Relaxed structures: amorphous As24Ge11.5Ga10Se54.5

A learned potential made each cell by melting and quenching, and set its density. DFT then relaxed only the atoms.

A cell of the glass (As20Ga8Ge9Se44), relaxed in r2SCAN-D3:
81
Lattice="13.2812 0 0 0 13.2812 0 0 0 13.2812" pbc="T T T"
Se 3.382 12.737 0.241
Se 7.361 10.562 0.272
Se 3.455 9.566 0.382
As 8.725 1.478 0.473
Se 1.783 2.978 0.853
Se 2.727 7.401 1.012
As 13.129 1.712 1.489
Se 12.42 5.648 1.562
As 9.373 10.101 1.565
Ge 5.501 9.847 1.699
As 4.984 0.327 1.832
Se 9.265 7.691 2.019
Se 12.751 9.541 2.2
Ga 11.618 7.499 2.815
Se 5.599 7.917 2.97
Se 0.557 13.171 2.96
Se 5.237 11.664 3.174
Se 4.105 3.994 3.471
As 7.767 1.676 3.64
Se 7.324 5.251 3.915
As 2.613 0.479 4.046
Ga 7.735 7.614 4.015
As 10.18 2.17 4.108
Se 0.197 3.844 4.085
Se 8.445 12.667 4.074
Ge 2.314 2.867 4.545
Se 12.309 7.631 5.178
Se 2.689 6.902 5.343
Ga 0.652 5.754 5.436
As 11.981 12.49 5.422
As 4.301 5.107 5.606
Se 8.654 9.194 5.557
Se 10.151 3.948 5.683
As 9.847 0.412 5.78
Se 6.874 2.144 5.842
As 7.785 4.337 6.098
Se 1.778 10.51 6.078
As 0.08 1.027 6.377
Ge 2.112 12.877 6.375
Se 5.568 11.649 6.71
Se 2.99 3.398 6.78
Ga 11.555 6.833 7.389
Se 11.39 11.195 7.397
Se 13.043 4.922 7.654
Ge 8.278 8.313 7.732
As 4.162 13.251 7.798
Se 9.377 6.239 8.035
Se 5.987 7.873 8.002
Ga 0.392 10.318 7.969
Se 12.32 1.563 8.446
As 4.183 10.883 8.483
Se 3.247 6.378 8.914
Se 12.768 8.301 8.989
Ga 0.937 6.354 9.188
Ge 11.977 12.687 9.249
Se 9.12 9.783 9.355
Se 6.245 4.311 9.491
Se 6.858 0.883 9.73
As 8.22 2.882 9.765
Se 0.708 11.685 9.939
Se 2.9 2.064 10.306
Ge 5.711 8.512 10.316
Ge 5.205 2.436 10.43
Se 5.632 10.895 10.45
Se 9.967 12.834 10.498
As 3.315 8.019 10.671
Se 10.734 6.388 11.247
Ga 9.231 8.244 11.186
Se 0.85 5.605 11.582
Se 7.103 7.357 11.821
Se 11.086 3.131 11.888
As 8.709 3.458 12.225
As 3.202 6.159 12.29
Ge 10.668 0.854 12.354
Ga 3.09 1.646 12.673
Se 10.457 10.007 12.654
Ge 12.403 6.88 12.842
Se 5.518 2.562 12.865
As 6.583 0.308 13.112
As 12.801 9.344 13.143
Se 12.728 13.235 13.135

A cell of the glass (As18Ga8Ge9Se42), relaxed in r2SCAN-D3:
77
Lattice="13.0594 0 0 0 13.0594 0 0 0 13.0594" pbc="T T T"
Se 9.039 11.152 0.274
Se 2.041 1.821 0.632
Se 5.805 3.359 0.787
Ge 3.532 3.795 0.754
Se 12.943 5.369 0.951
As 10.593 4.82 1.302
Se 12.409 12.312 1.304
As 11.878 8.419 1.756
Ga 10.776 10.576 1.788
Ge 5.285 10.879 1.805
Se 6.608 12.891 1.81
Se 2.983 11.414 1.996
As 9.96 6.974 2.394
Ge 5.755 4.911 2.731
Se 3.25 4.945 2.764
Se 9.581 1.777 3.126
Se 5.862 8.979 3.068
As 2.374 9.322 3.092
Ge 11.396 0.203 3.174
Ge 8.163 12.973 3.623
Se 9.994 11.381 4.029
Se 0.11 6.207 4.432
Se 0.116 0.834 4.527
Se 0.643 10.268 4.517
Se 3.607 0.955 4.592
Se 6.763 3.402 4.647
As 10.746 6.18 4.627
As 4.181 9.495 4.791
Se 3.6 7.284 5.439
Ge 5.69 1.539 5.501
Ge 12.282 2.889 5.48
Ge 13.001 8.264 5.592
Se 7.168 12.702 5.719
Se 10.641 8.289 5.837
As 5.925 6.498 5.899
Se 6.976 8.553 6.472
Ga 2.846 1.161 6.837
Se 1.322 3.089 7.01
Se 11.174 1.554 7.461
Se 2.241 11.931 7.541
Se 1.053 7.848 7.677
Se 4.922 2.111 7.785
As 8.909 2.052 8.207
Se 5.752 5.742 8.184
Se 11.709 10.638 8.396
Se 6.22 11.54 8.504
Ga 12.874 2.658 8.846
Se 8.834 4.295 8.921
As 6.591 7.887 8.861
As 12.268 8.402 9.05
Ga 3.964 11.107 9.09
Ga 0.553 11.781 9.311
Se 9.036 7.604 9.372
Se 3.538 8.805 9.44
Ga 5.695 0.524 9.558
Se 12.417 4.772 9.964
Se 3.239 3.302 10.231
As 9.05 0.753 10.34
Se 0.193 0.877 10.411
As 8.508 9.572 10.603
Ge 10.23 4.153 10.804
Se 3.98 12.655 11.036
Se 7.021 1.7 11.081
Ga 2.417 1.371 11.33
As 0.661 8.713 11.404
Se 1.093 11.001 11.517
As 10.586 10.445 11.62
Se 6.027 6.838 11.701
Ga 4.227 8.426 11.702
As 2.592 4.946 11.819
Se 10.35 2.049 11.871
As 0.498 3.733 12.417
Se 9.368 5.626 12.448
As 11.496 8.217 12.404
Se 5.718 10.286 12.515
As 7.479 8.565 12.697
Se 2.286 7.969 13.034

A cell of the glass (As20Ga8Ge9Se44), relaxed in r2SCAN-D3:
81
Lattice="13.2812 0 0 0 13.2812 0 0 0 13.2812" pbc="T T T"
As 0.648 10.581 0.399
Ga 11.042 8.391 0.533
Ge 2.872 8.398 0.838
Se 1.829 3.668 0.89
Se 12.033 6.324 0.934
Se 8.689 8.637 0.925
Se 13.114 0.294 1.425
Se 6.178 1.076 1.427
Se 2.766 10.575 1.717
Ge 8.063 13 1.82
Se 12.251 9.929 1.954
Ga 0.312 2.504 2.244
Ge 10.069 2.979 2.159
Se 8.201 4.355 2.547
Se 2.613 6.733 2.497
Se 9.765 0.801 3.085
Ga 6.691 2.613 3.193
Se 7.474 11.157 3.185
Se 11.905 3.807 3.388
Se 4.492 3.66 3.693
Se 6.298 7.262 3.83
As 1.55 8.391 3.893
Se 1.361 1.617 4.338
As 9.926 7.897 4.599
Se 3.894 12.887 4.707
Se 12.551 12.002 4.847
Ga 6.223 12.39 4.825
As 12.359 1.161 5.134
Ga 5.282 5.509 5.147
Se 0.212 6.773 5.118
Se 6.998 1.42 5.358
Ga 4.56 1.799 5.382
As 7.6 8.265 5.547
As 3.545 8.616 5.474
Se 10.221 5.968 5.897
As 1.437 3.36 6.106
As 10.988 9.429 6.457
Se 6.905 4.497 6.572
Se 3.599 6.526 6.586
Se 1.839 9.886 6.774
Ge 13.133 8.244 6.939
Se 6.359 11.001 6.886
As 11.837 11.727 7.064
Se 9.884 13.058 7.062
As 8.152 6.371 7.189
Se 3.405 2.696 7.284
As 13.173 1.824 7.412
Se 11.212 3.147 7.724
As 4.798 12.334 8.051
Se 9.612 9.104 8.331
Ge 3 10.742 8.802
Se 13.062 7.272 9.073
As 9.906 13.277 9.49
Se 3.899 8.684 9.658
Se 7.592 0.684 9.765
Se 6.699 3.771 9.803
Se 1.092 11.738 9.795
As 10.857 2.227 9.886
Ge 10.922 7.889 9.952
Ge 6.212 12.078 10.065
As 6.509 6.126 10.219
Se 7.351 9.821 10.512
Se 10.038 5.601 10.584
Se 0.22 4.404 10.871
Se 2.947 1.569 11.08
Ge 5.122 9.592 11.456
Se 11.165 9.635 11.602
As 4.521 5.895 11.781
As 1.857 12.832 11.842
As 7.419 3.482 12.112
As 8.119 5.881 12.133
Se 4.919 11.833 12.128
Ge 1.118 2.659 12.172
As 12.924 0.684 12.341
Ga 11.705 4.857 12.422
Se 1.333 8.57 12.396
Ga 8.857 10.28 12.564
Se 9.093 12.563 12.987
Se 10.604 2.806 13.11
Se 5.285 4.178 13.161
Se 5.16 7.935 13.243

A cell of the glass (As18Ga8Ge9Se43), relaxed in r2SCAN-D3:
78
Lattice="13.1214 0 0 0 13.1214 0 0 0 13.1214" pbc="T T T"
Se 12.787 1.637 0.262
Se 5.483 3.534 0.34
As 5.872 5.99 0.296
As 8.873 8.267 0.708
As 11.931 9.603 0.697
Se 11.159 5.026 0.945
Se 2.099 4.683 0.975
Ge 2.235 9.155 1.042
Ga 0.119 6.063 1.089
Se 8.25 10.489 1.401
Se 9.148 2.456 1.455
Ge 1.168 2.724 1.83
Se 7.571 6.538 1.89
Se 6.316 0.346 2.036
Se 0.419 10.433 2.219
Se 10.615 8.311 2.339
Ga 4.915 2.392 2.442
As 2.798 1.17 2.728
Ge 7.836 1.741 3.255
Se 0.352 7.068 3.301
Se 12.62 3.182 3.735
As 6.097 9.383 3.992
Se 6.303 3.319 4.174
Ge 0.754 5.178 4.526
Se 9.513 0.787 4.617
As 2.509 8.768 4.647
Se 12.97 12.841 4.797
Se 2.961 4.392 4.912
Se 9.911 5.845 4.923
As 2.794 1.988 5.039
Se 4.725 7.718 4.97
Se 3.142 11.026 5.149
As 0.388 1.847 5.642
Se 5.982 12.866 5.618
As 5.663 10.453 6.021
As 9.004 4.119 6.391
As 11.097 7.272 6.38
Ga 1.148 11.643 6.44
Ge 8.195 13.009 6.356
Se 0.18 6.087 6.756
As 1.746 8.158 7.003
Se 11.104 3.578 7.305
Se 0.02 9.723 7.347
Se 9.043 11.029 7.285
Se 5.163 4.652 7.748
As 4.306 2.356 8.1
Se 8.259 5.604 8.119
Se 2.382 12.818 8.169
Se 8.102 1.272 8.375
As 1.969 3.295 8.465
Se 5.95 8.098 8.543
Se 11.966 0.257 8.617
As 10.446 6.325 8.711
Ga 10.38 2.022 9.009
Ga 8.059 12.007 9.247
As 0.928 1.159 9.319
Se 5.664 12.006 9.489
Ge 5.047 9.788 9.907
Se 9.784 8.328 9.956
Ge 5.185 4.725 10.104
Se 2.77 9.525 10.114
Ga 7.509 7.825 10.314
Se 5.045 2.391 10.434
Se 13.025 4.701 10.554
As 2.069 3.771 10.915
Se 3.261 5.882 10.859
Se 9.764 2.798 11.158
Se 7.192 5.52 11.333
Se 9.194 11.515 11.276
Se 0.011 11.422 11.449
Ga 1.075 0.403 11.776
Se 6.171 9.126 12.025
Ga 11.712 3.628 12.24
Ge 2.209 10.755 12.168
Se 3.274 12.92 12.377
As 7.195 11.35 12.536
Se 0.402 7.978 12.739
Ge 7.428 1.641 13.079

A cell of the glass (As20Ga8Ge10Se45), relaxed in r2SCAN-D3:
83
Lattice="13.3894 0 0 0 13.3894 0 0 0 13.3894" pbc="T T T"
Se 6.853 9.214 0.105
Se 6.41 13.247 0.168
Se 4.521 6.927 0.537
Se 3.047 0.872 0.605
As 1.073 8.358 0.668
Ga 3.442 3.457 0.998
As 11.941 8.157 0.974
As 8.922 10.318 0.976
Se 9.966 0.454 1.252
As 8.581 2.8 1.345
Se 0.132 12.194 1.421
As 1.37 6.043 1.641
Se 12.342 5.99 1.911
Se 8.639 6.765 2.004
Se 4.166 10.894 2.17
Ga 2.403 12.443 2.35
Ga 12.067 0.582 2.439
As 7.266 4.925 2.406
Se 7.968 11.436 2.908
Se 12.577 2.89 2.968
Se 3.648 3.892 3.339
As 9.791 3.515 3.478
As 5.239 2.144 3.573
Ge 3.901 9.608 4.128
Se 5.851 8.194 4.184
Se 1.97 0.294 4.269
Se 1.942 8.265 4.257
As 8.969 1.376 4.518
Ge 7.742 9.726 4.54
Se 11.098 13.183 4.574
As 7.927 4.833 4.743
Se 9.631 8.347 4.857
As 4.102 0.615 5.292
As 13.287 2.839 5.281
Se 6.627 2.912 5.431
Se 12.39 6.716 5.586
Se 13.029 10.648 6.132
Se 3.667 10.742 6.205
Ge 1.671 9.448 6.324
As 12.077 1.022 6.418
Ge 12.082 4.592 6.547
Se 7.59 10.775 6.654
Se 3.016 2.135 6.776
As 9.689 1.75 6.924
Se 4.593 5.573 6.889
Ga 9.18 8.95 7.125
Se 9.76 4.077 7.183
Ge 5.442 7.914 7.217
Ga 12.974 7.11 7.873
Se 10.613 12.017 8.036
Se 7.812 7.206 8.17
Se 1.637 8.283 8.351
As 12.51 10.622 8.494
Se 13.052 4.872 8.69
Se 11.098 8.624 8.729
Ge 3.974 1.459 8.835
As 5.601 4.933 8.931
Se 4.608 12.552 8.999
Se 6.041 2.536 9.106
Se 5.065 8.54 10.045
Ge 9.899 12.41 10.262
Se 2.208 1.923 10.376
Se 3.709 5.143 10.409
Se 7.801 11.261 10.354
As 7.37 8.146 10.496
As 1.414 12.998 10.598
Se 9.543 1.289 10.682
As 3.56 11.904 11.059
Se 7.416 5.829 11.447
Se 1.516 8.264 11.726
Se 11.466 11.711 11.843
As 4.61 0.545 12.086
Se 10.854 7.634 12.237
Ge 5.133 5.404 12.295
Ga 11.045 0.689 12.438
Ge 3.858 8.94 12.392
Ge 7.465 11.349 12.69
Ga 0.856 0.275 12.893
Se 12.844 2.148 12.851
Se 9.91 3.855 13.12
Se 1.708 4.544 13.209
Ga 9.243 6.159 13.17
Se 5.571 3.307 13.276

A cell of the glass (As20Ga8Ge9Se44), relaxed in r2SCAN-D3:
81
Lattice="13.2812 0 0 0 13.2812 0 0 0 13.2812" pbc="T T T"
Ge 10.112 6.869 0.379
Se 10.331 9.322 0.452
Ge 1.078 1.506 0.844
Se 1.828 6.967 0.911
Se 9.089 3.51 1.143
Se 9.392 12.793 1.288
Ga 7.963 1.48 1.372
Se 7.995 6.701 1.389
As 4.011 7.848 1.37
Se 11.954 5.955 1.503
Ge 8.097 9.098 1.52
As 3.168 10.228 1.46
Se 5.411 11.154 1.662
Se 12.29 1.976 1.858
Se 4.744 4.086 1.864
Se 2.939 0.526 2.11
Se 12.822 11.44 2.499
Ge 11.308 13.214 2.615
Ge 4.382 2.219 3.218
Ge 1.697 6.684 3.307
Se 6.661 1.22 3.571
Se 3.987 7.205 3.725
Ga 1.394 12.371 3.672
As 11.489 6.583 3.805
Se 8.269 9.735 3.814
Se 2.815 10.457 3.809
Se 1.338 4.439 4.032
Se 0 8.028 4.301
As 12.272 4.266 4.426
Se 8.831 4.545 4.415
Se 10.346 0.092 4.779
As 6.04 9.663 4.977
Ge 7.223 3.01 5.187
As 3.583 2.5 5.527
Se 0.973 0.483 5.552
As 5.237 4.291 6.004
Se 4.801 0.484 6.113
Ge 12.156 12.958 6.254
Se 7.01 11.367 6.436
As 12.336 10.492 6.539
Ga 9.755 4.194 6.612
Se 5.917 7.847 6.618
Se 12.093 4.433 6.832
Se 8.443 2.018 6.987
As 2.918 10.272 7.069
Se 1.998 6.498 7.396
Ge 3.774 8.032 7.835
Se 11.256 7.675 8.021
Se 8.387 5.537 8.112
Se 11.502 0.875 8.163
As 10.522 10.03 8.188
Se 0.787 10.231 8.246
As 3.875 0.361 8.31
Se 5.162 3.869 8.36
As 6.267 10.49 8.546
Ga 0.431 7.715 8.725
Ga 7.468 3.346 8.858
As 3.96 11.309 9.017
As 0.298 0.486 9.341
Se 1.502 2.569 9.483
As 7.395 12.433 9.621
Ga 9.661 6.781 9.715
Se 5.71 0.819 9.802
Se 4.308 8.051 10.209
Se 11.407 10.729 10.31
Se 8.917 2.354 10.462
Se 8.087 8.332 10.495
As 2.745 6.573 11.134
Se 0.628 7.707 11.056
As 13.235 3.249 11.209
Ga 9.475 9.952 11.442
As 12.408 0.863 11.509
Se 10.42 5.533 11.668
Se 6.234 4.804 11.862
Se 7.771 11.665 12.002
Ga 8.432 3.885 12.18
Se 1.026 13.09 12.514
As 4.914 3.076 12.875
Se 1.364 3.627 13.109
Se 6.137 1.063 13.193
As 6.373 9.912 13.18
